Relaxed structures: I4/mmm In(101) on Fm-3m PaAs(100)

5 cells of In(101) on 3 of PaAs(100), with [1-3-1] along [001]; the film is strained by +4.2% and +0.5% in the plane and −3.8% along its normal. The learned potential PET-MAD placed the film on the substrate, for up to three pairs of terminations. DFT then relaxed up to 6 Å on each side of the interface, with the rest of the substrate held and the rest of the film rigid, and the same atoms of each slab alone.

The interface (As12In25Pa12), relaxed in r2SCAN+rVV10:
49
Lattice="4.0782 4.0782 0 -8.1564 4.0782 0 0 0 35.84" pbc="T T F"
As -4.073 4.049 7.015
As 0.005 4.049 7.015
As -4.073 8.127 7.015
Pa -2.029 2.017 7.385
Pa -6.107 6.095 7.385
Pa -2.029 6.095 7.385
Pa -8.145 4.078 10.016
Pa -4.067 4.078 10.016
Pa 0.011 4.078 10.016
As -2.033 2.04 10.124
As -6.111 6.118 10.124
As -2.033 6.118 10.124
Pa -2.041 2.051 12.948
Pa 2.049 2.062 12.949
As -4.071 4.1 12.946
As 0 4.09 12.933
Pa -2.033 6.14 12.948
As 0.007 0.022 12.954
As -2.069 2.016 15.829
As 2.091 2.105 15.831
Pa -4.07 4.093 15.844
Pa -0.034 4.052 15.821
As -2.027 6.134 15.829
Pa 0.056 0.061 15.865
In 0.065 2.039 18.621
In -5.818 3.681 18.635
In -2.269 4.418 18.583
In 0.887 5.336 18.643
In -4.835 6.773 18.685
In -1.907 2.561 21.204
In 1.374 3.406 21.235
In -4.321 4.988 21.241
In -1.149 5.866 21.182
In -7.623 4.257 21.284
In -1.362 0.849 23.85
In -3.809 3.296 23.85
In -0.546 4.112 23.85
In -6.256 5.743 23.85
In -2.993 6.559 23.85
In 0.019 2.195 26.387
In -5.69 3.827 26.387
In -2.428 4.642 26.387
In 0.835 5.458 26.387
In -4.875 7.089 26.387
In -1.859 2.749 29.029
In 1.404 3.564 29.029
In -7.568 4.38 29.029
In -4.306 5.196 29.029
In -1.043 6.011 29.029

The strained slab of I4/mmm In(101) alone (In25), relaxed in r2SCAN+rVV10:
25
Lattice="4.0782 4.0782 0 -8.1564 4.0782 0 0 0 24" pbc="T T F"
In -0.029 1.918 6.751
In -5.739 3.549 6.751
In -2.476 4.365 6.751
In 0.786 5.181 6.751
In -4.923 6.812 6.751
In -1.849 2.537 9.401
In 1.414 3.353 9.401
In -7.558 4.168 9.401
In -4.296 4.984 9.401
In -1.033 5.799 9.401
In -1.301 0.712 11.994
In -3.748 3.159 11.994
In -0.485 3.975 11.994
In -6.194 5.606 11.994
In -2.932 6.422 11.994
In 0.08 2.059 14.531
In -5.629 3.69 14.531
In -2.366 4.505 14.531
In 0.896 5.321 14.531
In -4.814 6.952 14.531
In -1.798 2.612 17.173
In 1.465 3.428 17.173
In -7.507 4.243 17.173
In -4.244 5.059 17.173
In -0.982 5.875 17.173
